Relaxed structures from a DFT study of the reaction NH3(g) → NH2* + H* (dissociative adsorption; NH2 goes to the Si atom and H to the C atom) at an atom of a step's edge and a top atom bonded to it (bare C and bare Si) on otherwise H-covered 4H-SiC(0001) with bilayer steps

They can include metastable forms and reference structures, such as a clean host or a free molecule. Learned potentials proposed many of the starting structures, and made any amorphous part.

A slab (C80H65NSi80), relaxed in r2SCAN+rVV10 with the first 96 atoms held:
226
Lattice="12.2996 0 0 0 21.3035 0 0 0 22.5" pbc="T T F"
H 0 1.775 6
H 3.075 1.775 6
H 6.15 1.775 6
H 9.225 1.775 6
H 1.537 4.438 6
H 4.612 4.438 6
H 7.687 4.438 6
H 10.762 4.438 6
H 0 7.101 6
H 3.075 7.101 6
H 6.15 7.101 6
H 9.225 7.101 6
H 1.537 9.764 6
H 4.612 9.764 6
H 7.687 9.764 6
H 10.762 9.764 6
H 0 12.427 6
H 3.075 12.427 6
H 6.15 12.427 6
H 9.225 12.427 6
H 1.537 15.09 6
H 4.612 15.09 6
H 7.687 15.09 6
H 10.762 15.09 6
H 0 17.753 6
H 3.075 17.753 6
H 6.15 17.753 6
H 9.225 17.753 6
H 1.537 20.416 6
H 4.612 20.416 6
H 7.687 20.416 6
H 10.762 20.416 6
C 0 1.775 7.08
C 3.075 1.775 7.08
C 6.15 1.775 7.08
C 9.225 1.775 7.08
C 1.537 4.438 7.08
C 4.612 4.438 7.08
C 7.687 4.438 7.08
C 10.762 4.438 7.08
C 0 7.101 7.08
C 3.075 7.101 7.08
C 6.15 7.101 7.08
C 9.225 7.101 7.08
C 1.537 9.764 7.08
C 4.612 9.764 7.08
C 7.687 9.764 7.08
C 10.762 9.764 7.08
C 0 12.427 7.08
C 3.075 12.427 7.08
C 6.15 12.427 7.08
C 9.225 12.427 7.08
C 1.537 15.09 7.08
C 4.612 15.09 7.08
C 7.687 15.09 7.08
C 10.762 15.09 7.08
C 0 17.753 7.08
C 3.075 17.753 7.08
C 6.15 17.753 7.08
C 9.225 17.753 7.08
C 1.537 20.416 7.08
C 4.612 20.416 7.08
C 7.687 20.416 7.08
C 10.762 20.416 7.08
Si 0 0 7.707
Si 3.075 0 7.707
Si 6.15 0 7.707
Si 9.225 0 7.707
Si 1.537 2.663 7.707
Si 4.612 2.663 7.707
Si 7.687 2.663 7.707
Si 10.762 2.663 7.707
Si 0 5.326 7.707
Si 3.075 5.326 7.707
Si 6.15 5.326 7.707
Si 9.225 5.326 7.707
Si 1.537 7.989 7.707
Si 4.612 7.989 7.707
Si 7.687 7.989 7.707
Si 10.762 7.989 7.707
Si 0 10.652 7.707
Si 3.075 10.652 7.707
Si 6.15 10.652 7.707
Si 9.225 10.652 7.707
Si 1.537 13.315 7.707
Si 4.612 13.315 7.707
Si 7.687 13.315 7.707
Si 10.762 13.315 7.707
Si 0 15.978 7.707
Si 3.075 15.978 7.707
Si 6.15 15.978 7.707
Si 9.225 15.978 7.707
Si 1.537 18.641 7.707
Si 4.612 18.641 7.707
Si 7.687 18.641 7.707
Si 10.762 18.641 7.707
C 0 0.007 9.547
C 3.075 0.007 9.547
C 6.15 0.007 9.547
C 9.225 0.007 9.547
C 1.537 2.649 9.579
C 4.613 2.65 9.58
C 7.688 2.65 9.58
C 10.762 2.65 9.579
C 0 5.298 9.602
C 3.074 5.297 9.6
C 6.151 5.297 9.604
C 9.225 5.297 9.602
C 1.537 7.97 9.602
C 4.611 7.972 9.587
C 7.688 7.968 9.603
C 10.763 7.969 9.604
C 0 10.644 9.611
C 3.073 10.647 9.606
C 6.151 10.646 9.607
C 9.227 10.645 9.611
C 1.537 13.322 9.593
C 4.613 13.319 9.598
C 7.688 13.322 9.592
C 10.762 13.321 9.595
C 0 15.996 9.6
C 3.075 15.995 9.6
C 6.15 15.995 9.6
C 9.225 15.996 9.6
C 10.762 18.677 9.65
C 1.538 18.677 9.65
C 4.613 18.677 9.65
C 7.687 18.678 9.65
Si 0.001 1.756 10.172
Si 3.074 1.757 10.171
Si 6.15 1.757 10.172
Si 9.225 1.757 10.172
Si 1.539 4.402 10.23
Si 4.61 4.402 10.228
Si 7.688 4.402 10.229
Si 10.764 4.402 10.229
Si 0.004 7.069 10.233
Si 3.08 7.073 10.23
Si 6.139 7.072 10.219
Si 9.226 7.068 10.227
Si 1.544 9.748 10.245
Si 10.765 9.746 10.243
Si 7.684 9.751 10.227
Si 0.003 12.43 10.205
Si 3.075 12.424 10.218
Si 6.15 12.426 10.216
Si 9.223 12.432 10.203
Si 1.538 15.098 10.212
Si 4.612 15.097 10.215
Si 7.687 15.099 10.212
Si 10.762 15.101 10.213
Si 0 17.771 10.244
Si 3.075 17.77 10.244
Si 6.15 17.77 10.244
Si 9.225 17.771 10.244
Si 4.608 9.761 10.295
Si 1.538 20.496 10.256
Si 4.612 20.496 10.256
Si 7.687 20.496 10.256
Si 10.762 20.496 10.256
H 3.055 12.479 11.705
H 6.174 12.479 11.704
H 9.223 12.463 11.697
H 12.298 12.465 11.697
H 1.536 15.094 11.703
H 4.613 15.099 11.705
H 7.689 15.093 11.703
H 10.762 15.094 11.704
H 0 17.737 11.736
H 3.075 17.737 11.736
H 6.15 17.737 11.736
H 9.225 17.737 11.736
C 0 1.587 12.049
C 3.075 1.59 12.049
C 6.15 1.59 12.05
C 9.226 1.588 12.049
C 1.536 4.293 12.118
C 4.613 4.298 12.12
C 7.69 4.294 12.123
C 10.763 4.295 12.119
C 0.001 6.994 12.122
C 3.066 6.995 12.117
C 6.159 6.997 12.129
C 9.227 6.993 12.12
C 1.543 9.639 12.124
C 7.684 9.636 12.119
C 10.763 9.636 12.126
C 4.61 9.664 12.11
Si 1.538 0.52 12.346
Si 4.612 0.521 12.346
Si 7.687 0.52 12.346
Si 10.763 0.518 12.346
H 1.548 10.659 12.535
H 7.668 10.664 12.508
H 10.763 10.653 12.542
Si 6.083 8.82 12.584
Si 0.002 3.363 12.719
Si 3.072 3.366 12.718
Si 6.149 3.365 12.719
Si 9.229 3.362 12.72
Si 1.542 6.09 12.73
Si 4.6 6.096 12.712
Si 7.692 6.087 12.716
Si 10.768 6.087 12.732
Si 3.128 8.815 12.71
Si 9.224 8.768 12.733
Si 0.013 8.772 12.751
H 1.538 21.205 13.698
H 4.613 21.206 13.699
H 7.687 21.206 13.7
H 10.762 21.202 13.698
H 12.298 3.35 14.21
H 3.076 3.353 14.21
H 6.15 3.355 14.211
H 9.228 3.351 14.211
H 1.537 6.092 14.224
H 4.615 6.115 14.214
H 7.692 6.117 14.22
H 10.757 6.097 14.225
H 3.113 8.74 14.22
H 9.196 8.765 14.235
H 12.298 8.77 14.244
N 6.095 8.787 14.509
H 5.164 8.517 14.833
H 6.777 8.134 14.896
H 6.288 9.717 14.872

A slab (C80H65NSi80), relaxed in r2SCAN+rVV10 with the first 96 atoms held:
226
Lattice="12.2996 0 0 0 21.3035 0 0 0 22.5" pbc="T T F"
H 0 1.775 6
H 3.075 1.775 6
H 6.15 1.775 6
H 9.225 1.775 6
H 1.537 4.438 6
H 4.612 4.438 6
H 7.687 4.438 6
H 10.762 4.438 6
H 0 7.101 6
H 3.075 7.101 6
H 6.15 7.101 6
H 9.225 7.101 6
H 1.537 9.764 6
H 4.612 9.764 6
H 7.687 9.764 6
H 10.762 9.764 6
H 0 12.427 6
H 3.075 12.427 6
H 6.15 12.427 6
H 9.225 12.427 6
H 1.537 15.09 6
H 4.612 15.09 6
H 7.687 15.09 6
H 10.762 15.09 6
H 0 17.753 6
H 3.075 17.753 6
H 6.15 17.753 6
H 9.225 17.753 6
H 1.537 20.416 6
H 4.612 20.416 6
H 7.687 20.416 6
H 10.762 20.416 6
C 0 1.775 7.08
C 3.075 1.775 7.08
C 6.15 1.775 7.08
C 9.225 1.775 7.08
C 1.537 4.438 7.08
C 4.612 4.438 7.08
C 7.687 4.438 7.08
C 10.762 4.438 7.08
C 0 7.101 7.08
C 3.075 7.101 7.08
C 6.15 7.101 7.08
C 9.225 7.101 7.08
C 1.537 9.764 7.08
C 4.612 9.764 7.08
C 7.687 9.764 7.08
C 10.762 9.764 7.08
C 0 12.427 7.08
C 3.075 12.427 7.08
C 6.15 12.427 7.08
C 9.225 12.427 7.08
C 1.537 15.09 7.08
C 4.612 15.09 7.08
C 7.687 15.09 7.08
C 10.762 15.09 7.08
C 0 17.753 7.08
C 3.075 17.753 7.08
C 6.15 17.753 7.08
C 9.225 17.753 7.08
C 1.537 20.416 7.08
C 4.612 20.416 7.08
C 7.687 20.416 7.08
C 10.762 20.416 7.08
Si 0 0 7.707
Si 3.075 0 7.707
Si 6.15 0 7.707
Si 9.225 0 7.707
Si 1.537 2.663 7.707
Si 4.612 2.663 7.707
Si 7.687 2.663 7.707
Si 10.762 2.663 7.707
Si 0 5.326 7.707
Si 3.075 5.326 7.707
Si 6.15 5.326 7.707
Si 9.225 5.326 7.707
Si 1.537 7.989 7.707
Si 4.612 7.989 7.707
Si 7.687 7.989 7.707
Si 10.762 7.989 7.707
Si 0 10.652 7.707
Si 3.075 10.652 7.707
Si 6.15 10.652 7.707
Si 9.225 10.652 7.707
Si 1.537 13.315 7.707
Si 4.612 13.315 7.707
Si 7.687 13.315 7.707
Si 10.762 13.315 7.707
Si 0 15.978 7.707
Si 3.075 15.978 7.707
Si 6.15 15.978 7.707
Si 9.225 15.978 7.707
Si 1.537 18.641 7.707
Si 4.612 18.641 7.707
Si 7.687 18.641 7.707
Si 10.762 18.641 7.707
C 0 0.007 9.547
C 3.075 0.007 9.547
C 6.15 0.007 9.547
C 9.225 0.007 9.547
C 1.537 2.65 9.579
C 4.613 2.65 9.58
C 7.688 2.65 9.58
C 10.762 2.65 9.579
C 0 5.298 9.602
C 3.074 5.297 9.601
C 6.151 5.296 9.603
C 9.225 5.297 9.603
C 1.537 7.97 9.603
C 4.611 7.971 9.587
C 7.688 7.968 9.602
C 10.762 7.969 9.604
C -0.001 10.644 9.611
C 3.073 10.646 9.606
C 6.151 10.646 9.606
C 9.227 10.645 9.61
C 1.537 13.322 9.593
C 4.613 13.319 9.598
C 7.688 13.322 9.592
C 10.762 13.321 9.595
C 0 15.996 9.6
C 3.075 15.995 9.6
C 6.15 15.995 9.6
C 9.225 15.996 9.6
C 10.762 18.677 9.65
C 1.538 18.677 9.65
C 4.613 18.677 9.65
C 7.687 18.678 9.65
Si 0.001 1.757 10.172
Si 3.074 1.757 10.172
Si 6.15 1.757 10.172
Si 9.226 1.757 10.172
Si 1.539 4.402 10.23
Si 4.61 4.402 10.227
Si 7.688 4.401 10.229
Si 10.764 4.402 10.229
Si 0.004 7.069 10.233
Si 3.08 7.073 10.231
Si 6.139 7.071 10.217
Si 9.225 7.068 10.227
Si 1.544 9.749 10.245
Si 10.765 9.747 10.243
Si 7.683 9.751 10.226
Si 0.002 12.43 10.205
Si 3.075 12.424 10.218
Si 6.15 12.426 10.216
Si 9.223 12.432 10.203
Si 1.538 15.098 10.212
Si 4.612 15.097 10.215
Si 7.687 15.099 10.212
Si 10.762 15.101 10.213
Si 0 17.771 10.244
Si 3.075 17.77 10.244
Si 6.15 17.77 10.244
Si 9.225 17.771 10.244
Si 4.608 9.76 10.296
Si 1.538 20.496 10.256
Si 4.612 20.496 10.256
Si 7.687 20.496 10.256
Si 10.762 20.496 10.256
H 3.055 12.479 11.705
H 6.174 12.479 11.704
H 9.224 12.463 11.697
H 12.298 12.465 11.697
H 1.536 15.094 11.703
H 4.613 15.099 11.705
H 7.689 15.093 11.703
H 10.762 15.094 11.704
H 0 17.737 11.736
H 3.075 17.737 11.736
H 6.15 17.737 11.736
H 9.225 17.737 11.736
C 0 1.588 12.049
C 3.075 1.59 12.049
C 6.15 1.59 12.049
C 9.226 1.588 12.049
C 1.536 4.293 12.119
C 4.613 4.298 12.12
C 7.69 4.294 12.122
C 10.763 4.295 12.119
C 0.001 6.994 12.123
C 3.066 6.996 12.121
C 6.159 6.997 12.124
C 9.227 6.993 12.122
C 1.542 9.64 12.123
C 7.683 9.636 12.118
C 10.763 9.636 12.126
C 4.611 9.663 12.112
Si 1.538 0.52 12.346
Si 4.612 0.521 12.346
Si 7.687 0.52 12.346
Si 10.763 0.518 12.346
H 1.547 10.659 12.534
H 7.665 10.664 12.509
H 10.763 10.654 12.541
Si 6.083 8.818 12.586
Si 0.001 3.363 12.719
Si 3.072 3.366 12.718
Si 6.149 3.365 12.719
Si 9.229 3.362 12.719
Si 1.542 6.09 12.731
Si 4.602 6.096 12.708
Si 7.69 6.086 12.717
Si 10.769 6.087 12.733
Si 3.128 8.818 12.715
Si 9.224 8.769 12.731
Si 0.013 8.772 12.751
H 1.538 21.205 13.698
H 4.613 21.206 13.699
H 7.687 21.206 13.7
H 10.762 21.202 13.698
H 12.298 3.35 14.21
H 3.076 3.353 14.21
H 6.15 3.355 14.211
H 9.227 3.351 14.211
H 1.536 6.09 14.225
H 4.627 6.115 14.213
H 7.68 6.113 14.22
H 10.758 6.097 14.226
H 3.108 8.755 14.222
H 9.192 8.774 14.235
H 12.298 8.771 14.243
N 6.096 8.768 14.519
H 5.293 9.305 14.847
H 6.006 7.814 14.871
H 6.95 9.165 14.907
